Relaxed structures: P6/mmm VB2(10-12) on F-43m GaSb(100)

2 cells of VB2(10-12) on 2 of GaSb(100), with [10-1-1] along [001]; the film is strained by +2.3% and +2.1% in the plane and −0.5% along its normal. The learned potential PET-MAD placed the film on the substrate, for up to three pairs of terminations. DFT then relaxed up to 6 Å on each side of the interface, with the rest of the substrate held and the rest of the film rigid, and the same atoms of each slab alone.

The interface (32 B, 16 Ga, 16 Sb and 16 V atoms), relaxed in r2SCAN+rVV10:
80
Lattice="4.3202 4.3202 0 -4.3202 4.3202 0 0 0 48" pbc="T T F"
Sb 2.071 4.321 6.614
Ga 2.164 2.728 8.599
Ga 2.168 5.904 8.602
Sb 0.003 2.159 10.022
Sb 0.004 6.491 10.018
Ga -4.298 4.324 11.574
Ga -0.023 4.326 11.563
Sb -2.16 4.32 13.103
Sb 2.16 4.32 13.103
Ga -2.16 2.16 14.63
Ga 2.16 2.16 14.63
Sb 0 2.16 16.157
Sb 0 6.48 16.157
Ga 0 0 17.685
Ga 0 4.32 17.685
Sb -2.16 4.32 19.212
Sb 2.16 4.32 19.212
Ga -2.16 2.16 20.74
Ga 2.16 2.16 20.74
Sb 0 2.16 22.267
Sb 0 6.48 22.267
Ga 0 0 23.795
Ga 0 4.32 23.795
Sb -2.16 4.32 25.322
Sb 2.16 4.32 25.322
Ga -2.191 2.198 26.808
Ga -2.159 6.439 26.89
Sb -0.071 2.203 28.341
Sb 0.036 6.536 28.414
Ga 3.538 4.395 29.839
Ga 0.55 4.278 29.875
Sb -2.157 4.775 30.601
V 2.113 3.88 31.838
V -0.106 6.032 31.84
B -0.704 1.093 32.191
B -2.898 3.235 32.183
B 2.031 5.986 32.443
B -0.155 8.131 32.54
V -0.758 3.223 33.085
V -2.924 5.392 33.114
B 0.896 4.863 33.382
B -1.263 7.013 33.433
B 1.421 3.237 33.827
B -0.721 5.402 33.856
V 3.057 4.865 34.35
V 0.896 7.025 34.34
B 0.349 2.177 34.739
B -1.804 4.328 34.729
B -1.262 2.717 35.161
B -3.422 4.874 35.178
V 0.362 4.342 35.597
V -1.799 6.496 35.601
B 1.981 5.958 36.031
B -0.176 8.117 36.035
B 2.527 4.344 36.449
B 0.371 6.504 36.455
V -0.176 1.642 36.888
V -2.336 3.802 36.888
B 1.457 3.276 37.317
B -0.703 5.436 37.317
B -0.157 3.822 37.739
B -2.317 5.982 37.739
V 1.455 5.433 38.172
V -0.705 7.594 38.172
B -1.241 2.738 38.585
B -3.401 4.898 38.585
B -0.711 1.108 39.023
B -2.871 3.268 39.023
V 0.942 2.759 39.419
V -1.218 4.919 39.419
B 2.552 4.37 40.03
B 0.392 6.53 40.03
B 0.949 4.927 40.476
B -1.211 7.088 40.476
V -1.692 2.287 40.641
V -3.852 4.447 40.641
B -0.177 3.801 41.194
B -2.337 5.961 41.194
B 0.326 2.143 41.412
B -1.835 4.303 41.412

The strained slab of P6/mmm VB2(10-12) alone (32 B and 16 V atoms), relaxed in r2SCAN+rVV10:
48
Lattice="4.3202 4.3202 0 -4.3202 4.3202 0 0 0 23.04" pbc="T T F"
V 2.065 3.929 6.775
V -0.095 6.089 6.775
B -0.699 1.165 7.071
B -2.859 3.325 7.071
B 2.045 6.069 7.205
B -0.115 8.229 7.206
V -0.749 3.275 7.951
V -2.909 5.436 7.951
B 0.897 4.921 8.259
B -1.263 7.081 8.259
B 1.429 3.293 8.719
B -0.731 5.453 8.719
V 3.047 4.911 9.228
V 0.887 7.071 9.228
B 0.351 2.215 9.588
B -1.809 4.375 9.588
B -1.268 2.756 10.019
B -3.428 4.916 10.019
V 0.365 4.389 10.456
V -1.796 6.549 10.456
B 1.984 6.008 10.895
B -0.176 8.168 10.895
B 2.53 4.394 11.317
B 0.37 6.554 11.317
V -0.172 1.691 11.751
V -2.333 3.851 11.751
B 1.46 3.325 12.179
B -0.7 5.485 12.179
B -0.153 3.871 12.602
B -2.313 6.031 12.602
V 1.459 5.482 13.035
V -0.702 7.642 13.035
B -1.238 2.787 13.448
B -3.398 4.947 13.448
B -0.708 1.157 13.886
B -2.868 3.317 13.886
V 0.946 2.808 14.282
V -1.215 4.968 14.282
B 2.555 4.419 14.893
B 0.395 6.579 14.893
B 0.952 4.976 15.339
B -1.208 7.136 15.339
V -1.689 2.336 15.504
V -3.849 4.496 15.504
B -0.174 3.85 16.056
B -2.334 6.01 16.056
B 0.329 2.192 16.275
B -1.831 4.352 16.275

The interface (32 B, 16 Ga, 16 Sb and 16 V atoms), relaxed in r2SCAN+rVV10:
80
Lattice="4.3202 4.3202 0 -4.3202 4.3202 0 0 0 48" pbc="T T F"
Ga -4.312 4.32 7.319
Sb -1.821 4.32 7.434
Sb 1.836 4.323 7.438
Ga -2.161 2.16 9.044
Ga 2.159 2.159 9.041
Sb 0 2.151 10.615
Sb -0.001 6.491 10.615
Ga 0 0 12.134
Ga 0 4.32 12.134
Sb -2.16 4.32 13.662
Sb 2.16 4.32 13.662
Ga -2.16 2.16 15.189
Ga 2.16 2.16 15.189
Sb 0 2.16 16.716
Sb 0 6.48 16.716
Ga 0 0 18.244
Ga 0 4.32 18.244
Sb -2.16 4.32 19.771
Sb 2.16 4.32 19.771
Ga -2.16 2.16 21.299
Ga 2.16 2.16 21.299
Sb 0 2.16 22.826
Sb 0 6.48 22.826
Ga 0 0 24.354
Ga 0 4.32 24.354
Sb -2.14 4.319 25.845
Sb 2.135 4.3 25.925
Ga -2.186 6.413 27.43
Ga 2.076 6.524 27.384
Sb -0.087 1.951 28.917
Sb -0.025 6.747 29.064
Ga 0.77 4.281 30.01
V 4.12 4.402 31.032
V 2.014 6.427 31.095
B 1.348 1.541 31.497
B -0.819 3.661 31.506
B -2.401 4.269 31.677
B -0.238 2.091 31.867
V 1.308 3.63 32.397
V -0.854 5.801 32.354
B 0.794 7.451 32.621
B 2.943 5.277 32.691
B 3.492 3.655 33.068
B 1.33 5.834 33.108
V 0.788 0.956 33.623
V -1.37 3.129 33.618
B 2.429 2.582 34.003
B 0.258 4.754 34.001
B 0.805 3.133 34.45
B -1.356 5.292 34.43
V 2.431 4.757 34.862
V 0.27 6.92 34.859
B -0.275 2.055 35.305
B -2.434 4.213 35.304
B 0.27 0.436 35.718
B -1.89 2.601 35.724
V 1.889 2.055 36.155
V -0.272 4.215 36.155
B 3.521 3.688 36.583
B 1.361 5.848 36.583
B 1.908 4.234 37.005
B -0.253 6.395 37.005
V -0.801 1.526 37.438
V -2.961 3.686 37.438
B 0.823 3.151 37.852
B -1.337 5.311 37.852
B 1.353 1.52 38.29
B -0.807 3.681 38.29
V 3.006 3.171 38.685
V 0.846 5.331 38.685
B 0.296 0.462 39.297
B -1.864 2.622 39.297
B 3.013 5.34 39.742
B 0.853 7.5 39.742
V 0.372 2.7 39.907
V -1.788 4.86 39.907
B 1.887 4.214 40.46
B -0.273 6.374 40.46
B 2.39 2.555 40.679
B 0.23 4.715 40.679

The interface (32 B, 16 Ga, 16 Sb and 16 V atoms), relaxed in r2SCAN+rVV10:
80
Lattice="4.3202 4.3202 0 -4.3202 4.3202 0 0 0 48" pbc="T T F"
Ga -4.312 4.32 7.371
Sb -1.821 4.32 7.487
Sb 1.836 4.323 7.491
Ga -2.161 2.16 9.097
Ga 2.159 2.159 9.094
Sb 0 2.151 10.668
Sb -0.001 6.491 10.668
Ga 0 0 12.187
Ga 0 4.32 12.187
Sb -2.16 4.32 13.714
Sb 2.16 4.32 13.714
Ga -2.16 2.16 15.242
Ga 2.16 2.16 15.242
Sb 0 2.16 16.769
Sb 0 6.48 16.769
Ga 0 0 18.297
Ga 0 4.32 18.297
Sb -2.16 4.32 19.824
Sb 2.16 4.32 19.824
Ga -2.16 2.16 21.351
Ga 2.16 2.16 21.351
Sb 0 2.16 22.879
Sb 0 6.48 22.879
Ga 0 0 24.406
Ga 0 4.32 24.406
Sb -2.138 4.312 25.93
Sb 2.123 4.367 25.935
Ga 1.953 2.172 27.402
Ga -2.114 2.189 27.528
Sb -0.139 6.703 28.785
Sb -0.033 1.901 29.202
Ga 0.41 4.37 29.829
B 0.135 7.417 30.96
B 2.236 5.164 31.059
B 2.808 3.606 31.364
B 0.703 5.779 31.439
V 0.034 0.834 31.866
V -2.096 2.979 31.912
B -0.447 4.637 32.13
B 1.719 2.482 32.161
B -2.062 5.187 32.531
B 0.115 3.035 32.59
V -0.444 6.819 33.081
V 1.748 4.645 33.165
B -0.966 1.958 33.51
B -3.125 4.119 33.493
B 3.893 4.653 33.958
B 1.731 6.818 33.959
V 1.196 1.955 34.384
V -0.966 4.118 34.4
B 2.817 3.572 34.819
B 0.648 5.736 34.812
B -0.968 6.274 35.236
B 1.193 4.115 35.251
V 2.816 5.738 35.663
V 0.652 7.895 35.661
B 0.113 3.035 36.099
B -2.047 5.195 36.099
B 0.671 1.432 36.527
B -1.49 3.592 36.527
V 2.291 3.052 36.964
V 0.131 5.212 36.964
B 3.921 4.684 37.393
B 1.761 6.844 37.393
B 2.306 5.229 37.82
B 0.146 7.389 37.82
V -0.401 2.519 38.194
V -2.561 4.679 38.194
B 1.236 4.161 38.715
B -0.924 6.321 38.715
B 1.776 2.539 39.156
B -0.384 4.699 39.156
V 3.423 4.186 39.466
V 1.263 6.346 39.466
B 0.647 1.41 40.19
B -1.514 3.57 40.19
B -0.94 1.985 40.353
B -3.1 4.145 40.353
V 0.623 3.547 40.649
V -1.537 5.707 40.649

The strained slab of P6/mmm VB2(10-12) alone (32 B and 16 V atoms), relaxed in r2SCAN+rVV10:
48
Lattice="4.3202 4.3202 0 -4.3202 4.3202 0 0 0 23.04" pbc="T T F"
B 2.317 5.29 6.777
B 0.156 7.45 6.777
B 2.848 3.661 7.01
B 0.688 5.821 7.01
V 0.032 0.845 7.529
V -2.128 3.005 7.529
B 1.712 2.525 7.74
B -0.448 4.685 7.74
B 0.1 3.073 8.159
B -2.06 5.233 8.159
V 1.697 4.67 8.754
V -0.463 6.831 8.754
B -0.969 2.004 9.139
B -3.129 4.165 9.139
B 3.879 4.692 9.58
B 1.719 6.852 9.58
V 1.186 1.999 10.014
V -0.974 4.159 10.014
B 2.804 3.617 10.448
B 0.644 5.777 10.448
B 1.18 4.153 10.866
B -0.98 6.313 10.866
V 2.805 5.778 11.292
V 0.645 7.938 11.292
B 0.102 3.075 11.725
B -2.058 5.235 11.725
B 0.659 1.472 12.153
B -1.501 3.632 12.153
V 2.279 3.092 12.59
V 0.119 5.252 12.59
B 3.91 4.724 13.019
B 1.75 6.884 13.019
B 2.295 5.269 13.445
B 0.135 7.429 13.445
V -0.412 2.559 13.82
V -2.572 4.719 13.82
B 1.225 4.2 14.341
B -0.935 6.361 14.341
B 1.765 2.579 14.781
B -0.396 4.739 14.781
V 3.412 4.226 15.092
V 1.252 6.386 15.092
B 0.635 1.45 15.815
B -1.525 3.61 15.815
B -0.952 2.025 15.978
B -3.112 4.185 15.978
V 0.612 3.587 16.275
V -1.548 5.747 16.275
